Relaxed crystal structures

La12P4HS8 (Pmm2), no spin, relaxed in r2SCAN:
{"group": "Pmm2", "cell": {"a": 8.431, "b": 12.663, "c": 5.949}, "sites": [["La", "1a", 0, 0, 0.003], ["La", "1c", 0.5, 0, 0], ["La", "2f", 0.2386, 0.5, 0.4794], ["La", "2g", 0, 0.3435, 0.0114], ["La", "2h", 0.5, 0.3353, -0.0125], ["La", "4i", 0.2505, 0.1616, 0.5002], ["P", "2f", 0.2613, 0.5, -0.0267], ["P", "1a", 0, 0, 0.5029], ["P", "1c", 0.5, 0, 0.4994], ["S", "4i", 0.248, 0.1675, 0.0004], ["S", "2g", 0, 0.3252, 0.5168], ["S", "2h", 0.5, 0.3353, 0.4871], ["H", "1b", 0, 0.5, 0.2456]]}

La3PS2 (Immm), no spin, relaxed in r2SCAN:
{"group": "Immm", "cell": {"a": 4.207, "b": 5.942, "c": 12.625}, "sites": [["La", "2a", 0, 0, 0], ["La", "4i", 0, 0, 0.3367], ["P", "2d", 0.5, 0, 0.5], ["S", "4j", 0.5, 0, 0.1668]]}

Sc36CP12S24 (Pmm2), no spin, relaxed in r2SCAN:
{"group": "Pmm2", "cell": {"a": 11.175, "b": 10.447, "c": 11.301}, "sites": [["C", "1a", 0, 0, 0.0817], ["P", "1a", 0, 0, 0.9276], ["P", "1b", 0, 0.5, 0.0008], ["P", "2e", 0.3336, 0, 0.0011], ["P", "2f", 0.3334, 0.5, 0.0006], ["S", "1a", 0, 0, 0.3438], ["S", "1b", 0, 0.5, 0.332], ["S", "2e", 0.3344, 0, 0.3332], ["S", "2f", 0.333, 0.5, 0.332], ["S", "1a", 0, 0, 0.664], ["S", "1b", 0, 0.5, 0.6695], ["S", "2e", 0.3419, 0, 0.6599], ["S", "2f", 0.3336, 0.5, 0.6683], ["Sc", "2g", 0, 0.2239, 0.0089], ["Sc", "4i", 0.3339, 0.2501, 0.0001], ["Sc", "2g", 0, 0.2507, 0.3429], ["Sc", "4i", 0.3335, 0.25, 0.3412], ["Sc", "2g", 0, 0.2502, 0.6594], ["Sc", "4i", 0.3344, 0.2507, 0.6586], ["Sc", "2e", 0.1684, 0, 0.5014], ["Sc", "2f", 0.166, 0.5, 0.5008], ["Sc", "1c", 0.5, 0, 0.4961], ["Sc", "1d", 0.5, 0.5, 0.5005], ["Sc", "2e", 0.1671, 0, 0.166], ["Sc", "2f", 0.1674, 0.5, 0.1593], ["Sc", "1c", 0.5, 0, 0.1585], ["Sc", "1d", 0.5, 0.5, 0.159], ["Sc", "2e", 0.193, 0, 0.8236], ["Sc", "2f", 0.1682, 0.5, 0.8414], ["Sc", "1c", 0.5, 0, 0.8389], ["Sc", "1d", 0.5, 0.5, 0.8412], ["P", "4i", 0.1674, 0.2505, 0.5009], ["P", "2h", 0.5, 0.2513, 0.499], ["S", "4i", 0.1679, 0.2509, 0.1705], ["S", "2h", 0.5, 0.2502, 0.1687], ["S", "4i", 0.1689, 0.2514, 0.8308], ["S", "2h", 0.5, 0.2506, 0.8315]]}
